Relaxed surfaces of Cu3Ga4Se8 (I-4m2)

Miller indices refer to the conventional cell with roughly a = 7.8 Å, c = 10.8 Å. A slab's termination, or an adsorbate's site, needn't be the most stable one. Unless it was free, the lattice is the bulk crystal's, which may come from another functional.

A (001) slab with H added as an adsorbate (12 Cu, 16 Ga, 1 H and 32 Se atoms), relaxed in RPBE with the first 41 atoms held:
61
Lattice="7.9105 0 0 0 15.821 0 0 0 25.7844" pbc="T T F"
Cu 0 0 6.878
Cu 0 3.952 6.878
Cu 0 11.869 6.878
Se 2.23 0 7.199
Se 5.68 0 7.199
Se 2.229 3.973 7.204
Se 5.681 3.973 7.204
Se 1.999 7.911 7.188
Se 5.912 7.911 7.188
Se 2.229 11.848 7.204
Se 5.681 11.848 7.204
Ga 1.937 1.998 8.701
Ga 5.974 1.998 8.701
Ga 1.929 5.993 8.692
Ga 5.981 5.993 8.692
Ga 1.929 9.828 8.692
Ga 5.981 9.828 8.692
Ga 1.937 13.823 8.701
Ga 5.974 13.823 8.701
Se 3.955 1.956 10.226
Se 3.955 5.955 10.226
Se 3.955 9.866 10.226
Se 3.955 13.866 10.226
Se 0 1.876 10.255
Se 0 6.035 10.255
Se 0 9.786 10.255
Se 0 13.945 10.255
Cu 0 3.955 11.531
Cu 0 11.866 11.531
Cu 3.955 3.955 11.642
Cu 3.955 11.866 11.642
Cu 3.955 0 11.754
Cu 3.955 7.911 11.754
Se 1.876 0 13.03
Se 6.035 0 13.03
Se 1.876 7.911 13.03
Se 6.035 7.911 13.03
Se 1.956 3.955 13.058
Se 5.955 3.955 13.058
Se 1.956 11.866 13.058
Se 5.955 11.866 13.058
Ga 2.031 9.837 14.527
Ga 5.879 9.837 14.527
Ga 1.976 1.947 14.576
Ga 5.934 1.947 14.576
Ga 1.939 5.981 14.605
Ga 5.972 5.981 14.605
Ga 1.985 13.884 14.574
Ga 5.926 13.884 14.574
Se 0 2.23 16.104
Se 3.955 2.23 16.093
Se 3.955 5.675 16.082
Se 0 6.041 16.103
H 0 8.283 16.111
Se 0 9.841 16.071
Se 3.955 10.132 16.098
Se 0 13.556 16.089
Se 3.955 13.593 16.098
Cu 3.955 0.002 16.419
Cu 3.955 7.9 16.415
Cu 0 15.803 16.406

A (001) slab with H added as an adsorbate (12 Cu, 16 Ga, 1 H and 32 Se atoms), relaxed in RPBE with the first 41 atoms held:
61
Lattice="7.9105 0 0 0 15.821 0 0 0 25.7844" pbc="T T F"
Cu 0 0 6.878
Cu 0 3.952 6.878
Cu 0 11.869 6.878
Se 2.23 0 7.199
Se 5.68 0 7.199
Se 2.229 3.973 7.204
Se 5.681 3.973 7.204
Se 1.999 7.911 7.188
Se 5.912 7.911 7.188
Se 2.229 11.848 7.204
Se 5.681 11.848 7.204
Ga 1.937 1.998 8.701
Ga 5.974 1.998 8.701
Ga 1.929 5.993 8.692
Ga 5.981 5.993 8.692
Ga 1.929 9.828 8.692
Ga 5.981 9.828 8.692
Ga 1.937 13.823 8.701
Ga 5.974 13.823 8.701
Se 3.955 1.956 10.226
Se 3.955 5.955 10.226
Se 3.955 9.866 10.226
Se 3.955 13.866 10.226
Se 0 1.876 10.255
Se 0 6.035 10.255
Se 0 9.786 10.255
Se 0 13.945 10.255
Cu 0 3.955 11.531
Cu 0 11.866 11.531
Cu 3.955 3.955 11.642
Cu 3.955 11.866 11.642
Cu 3.955 0 11.754
Cu 3.955 7.911 11.754
Se 1.876 0 13.03
Se 6.035 0 13.03
Se 1.876 7.911 13.03
Se 6.035 7.911 13.03
Se 1.956 3.955 13.058
Se 5.955 3.955 13.058
Se 1.956 11.866 13.058
Se 5.955 11.866 13.058
Ga 1.98 1.941 14.575
Ga 5.931 1.941 14.575
Ga 1.981 5.986 14.565
Ga 5.929 5.986 14.565
Ga 1.981 9.835 14.565
Ga 5.929 9.835 14.565
Ga 1.98 13.88 14.575
Ga 5.931 13.88 14.575
H 0 7.911 16.049
Se 0 2.249 16.097
Se 3.955 2.229 16.095
Se 3.955 5.681 16.087
Se 0 6.104 16.08
Se 0 9.717 16.08
Se 3.955 10.14 16.087
Se 0 13.572 16.097
Se 3.955 13.592 16.095
Cu 0 0 16.404
Cu 3.955 0 16.423
Cu 3.955 7.911 16.417

A (001) slab with OH added as an adsorbate (12 Cu, 16 Ga, 1 H, 1 O and 32 Se atoms), relaxed in RPBE with the first 41 atoms held:
62
Lattice="7.9105 0 0 0 15.821 0 0 0 25.7844" pbc="T T F"
Cu 0 0 6.863
Cu 3.955 0 6.875
Cu 3.955 7.911 6.882
Se 0 2.247 7.194
Se 3.955 2.23 7.196
Se 3.955 5.682 7.215
Se 0 6.001 7.193
Se 0 9.82 7.193
Se 3.955 10.139 7.215
Se 0 13.574 7.194
Se 3.955 13.591 7.196
Ga 1.979 1.947 8.713
Ga 5.931 1.947 8.713
Ga 1.934 5.997 8.678
Ga 5.977 5.997 8.678
Ga 1.934 9.824 8.678
Ga 5.977 9.824 8.678
Ga 1.979 13.874 8.713
Ga 5.931 13.874 8.713
Se 1.956 3.955 10.226
Se 5.955 3.955 10.226
Se 1.956 11.866 10.226
Se 5.955 11.866 10.226
Se 1.876 0 10.255
Se 6.035 0 10.255
Se 1.876 7.911 10.255
Se 6.035 7.911 10.255
Cu 3.955 0 11.531
Cu 3.955 7.911 11.531
Cu 3.955 3.955 11.642
Cu 3.955 11.866 11.642
Cu 0 3.955 11.754
Cu 0 11.866 11.754
Se 0 1.876 13.03
Se 0 6.035 13.03
Se 0 9.786 13.03
Se 0 13.945 13.03
Se 3.955 1.956 13.058
Se 3.955 5.955 13.058
Se 3.955 9.866 13.058
Se 3.955 13.866 13.058
Ga 5.978 5.854 14.543
Ga 5.978 9.967 14.543
Ga 1.937 1.989 14.578
Ga 5.97 1.973 14.573
Ga 1.932 5.967 14.586
Ga 1.932 9.854 14.586
Ga 1.937 13.832 14.578
Ga 5.97 13.848 14.573
Se 2.229 0 16.092
Se 5.68 0 16.1
Se 5.674 3.938 16.11
Se 2.223 3.967 16.085
Se 1.91 7.911 16.061
Se 6.278 7.911 16.089
Se 2.223 11.855 16.085
Se 5.674 11.883 16.11
Cu 0 0 16.419
Cu 7.906 3.934 16.424
Cu 7.906 11.887 16.424
H 4.025 7.911 16.791
O 4.895 7.911 17.28

A (001) slab with OH added as an adsorbate (12 Cu, 16 Ga, 1 H, 1 O and 32 Se atoms), relaxed in RPBE with the first 41 atoms held:
62
Lattice="7.9105 0 0 0 15.821 0 0 0 25.7844" pbc="T T F"
Cu 0 0 6.863
Cu 3.955 0 6.875
Cu 3.955 7.911 6.882
Se 0 2.247 7.194
Se 3.955 2.23 7.196
Se 3.955 5.682 7.215
Se 0 6.001 7.193
Se 0 9.82 7.193
Se 3.955 10.139 7.215
Se 0 13.574 7.194
Se 3.955 13.591 7.196
Ga 1.979 1.947 8.713
Ga 5.931 1.947 8.713
Ga 1.934 5.997 8.678
Ga 5.977 5.997 8.678
Ga 1.934 9.824 8.678
Ga 5.977 9.824 8.678
Ga 1.979 13.874 8.713
Ga 5.931 13.874 8.713
Se 1.956 3.955 10.226
Se 5.955 3.955 10.226
Se 1.956 11.866 10.226
Se 5.955 11.866 10.226
Se 1.876 0 10.255
Se 6.035 0 10.255
Se 1.876 7.911 10.255
Se 6.035 7.911 10.255
Cu 3.955 0 11.531
Cu 3.955 7.911 11.531
Cu 3.955 3.955 11.642
Cu 3.955 11.866 11.642
Cu 0 3.955 11.754
Cu 0 11.866 11.754
Se 0 1.876 13.03
Se 0 6.035 13.03
Se 0 9.786 13.03
Se 0 13.945 13.03
Se 3.955 1.956 13.058
Se 3.955 5.955 13.058
Se 3.955 9.866 13.058
Se 3.955 13.866 13.058
Ga 1.929 1.998 14.576
Ga 5.984 2 14.568
Ga 1.912 5.997 14.595
Ga 5.993 6.022 14.582
Ga 1.93 9.824 14.595
Ga 5.98 9.826 14.593
Ga 1.921 13.82 14.583
Ga 5.989 13.8 14.573
Se 5.817 3.986 16.047
Se 2.085 3.977 16.061
Se 1.996 7.909 16.101
Se 5.905 7.916 16.102
Se 2.228 11.847 16.081
Se 5.682 11.844 16.084
Se 2.09 15.818 16.064
Se 5.822 15.817 16.054
Cu 0 11.836 16.414
Cu 7.85 0.608 17.035
Cu 7.841 3.369 17.031
O 0.409 1.993 18.342
H 1.356 1.998 18.554

A (001) slab with OH added as an adsorbate (12 Cu, 16 Ga, 1 H, 1 O and 32 Se atoms), relaxed in RPBE with the first 41 atoms held:
62
Lattice="7.9105 0 0 0 15.821 0 0 0 25.7844" pbc="T T F"
Cu 0 0 6.878
Cu 0 3.952 6.878
Cu 0 11.869 6.878
Se 2.23 0 7.199
Se 5.68 0 7.199
Se 2.229 3.973 7.204
Se 5.681 3.973 7.204
Se 1.999 7.911 7.188
Se 5.912 7.911 7.188
Se 2.229 11.848 7.204
Se 5.681 11.848 7.204
Ga 1.937 1.998 8.701
Ga 5.974 1.998 8.701
Ga 1.929 5.993 8.692
Ga 5.981 5.993 8.692
Ga 1.929 9.828 8.692
Ga 5.981 9.828 8.692
Ga 1.937 13.823 8.701
Ga 5.974 13.823 8.701
Se 3.955 1.956 10.226
Se 3.955 5.955 10.226
Se 3.955 9.866 10.226
Se 3.955 13.866 10.226
Se 0 1.876 10.255
Se 0 6.035 10.255
Se 0 9.786 10.255
Se 0 13.945 10.255
Cu 0 3.955 11.531
Cu 0 11.866 11.531
Cu 3.955 3.955 11.642
Cu 3.955 11.866 11.642
Cu 3.955 0 11.754
Cu 3.955 7.911 11.754
Se 1.876 0 13.03
Se 6.035 0 13.03
Se 1.876 7.911 13.03
Se 6.035 7.911 13.03
Se 1.956 3.955 13.058
Se 5.955 3.955 13.058
Se 1.956 11.866 13.058
Se 5.955 11.866 13.058
Ga 1.828 9.826 14.499
Ga 6.082 9.826 14.499
Ga 1.977 1.95 14.575
Ga 5.934 1.95 14.575
Ga 1.904 5.986 14.634
Ga 6.005 5.986 14.634
Ga 1.998 13.882 14.564
Ga 5.915 13.883 14.563
O 7.91 10.072 15.251
H 0 10.961 15.664
Se 0 2.2 16.11
Se 3.956 2.199 16.099
Se 3.954 5.76 16.052
Se 7.91 6.044 16.124
Se 0.001 13.527 16.081
Se 3.957 13.54 16.084
Cu 0.002 15.775 16.428
Cu 3.956 15.78 16.403
Cu 3.95 7.97 16.635
Se 2.71 9.974 16.813
Se 5.191 9.976 16.808

A (001) slab (12 Cu, 16 Ga and 32 Se atoms), relaxed in RPBE with the first 41 atoms held:
60
Lattice="7.9105 0 0 0 15.821 0 0 0 25.7844" pbc="T T F"
Cu 0 0 6.863
Cu 3.955 0 6.875
Cu 3.955 7.911 6.882
Se 0 2.247 7.194
Se 3.955 2.23 7.196
Se 3.955 5.682 7.215
Se 0 6.001 7.193
Se 0 9.82 7.193
Se 3.955 10.139 7.215
Se 0 13.574 7.194
Se 3.955 13.591 7.196
Ga 1.979 1.947 8.713
Ga 5.931 1.947 8.713
Ga 1.934 5.997 8.678
Ga 5.977 5.997 8.678
Ga 1.934 9.824 8.678
Ga 5.977 9.824 8.678
Ga 1.979 13.874 8.713
Ga 5.931 13.874 8.713
Se 1.956 3.955 10.226
Se 5.955 3.955 10.226
Se 1.956 11.866 10.226
Se 5.955 11.866 10.226
Se 1.876 0 10.255
Se 6.035 0 10.255
Se 1.876 7.911 10.255
Se 6.035 7.911 10.255
Cu 3.955 0 11.531
Cu 3.955 7.911 11.531
Cu 3.955 3.955 11.642
Cu 3.955 11.866 11.642
Cu 0 3.955 11.754
Cu 0 11.866 11.754
Se 0 1.876 13.03
Se 0 6.035 13.03
Se 0 9.786 13.03
Se 0 13.945 13.03
Se 3.955 1.956 13.058
Se 3.955 5.955 13.058
Se 3.955 9.866 13.058
Se 3.955 13.866 13.058
Ga 1.939 1.998 14.583
Ga 5.972 1.998 14.584
Ga 1.93 5.995 14.593
Ga 5.981 5.994 14.593
Ga 1.93 9.825 14.594
Ga 5.98 9.827 14.593
Ga 1.937 13.821 14.583
Ga 5.973 13.822 14.583
Se 2.229 0.001 16.086
Se 5.682 0.001 16.087
Se 2.229 3.973 16.08
Se 5.682 3.973 16.081
Se 2.003 7.909 16.098
Se 5.908 7.909 16.097
Se 2.228 11.847 16.08
Se 5.682 11.847 16.081
Cu 0 0.006 16.417
Cu 0 3.965 16.414
Cu 0 11.88 16.414
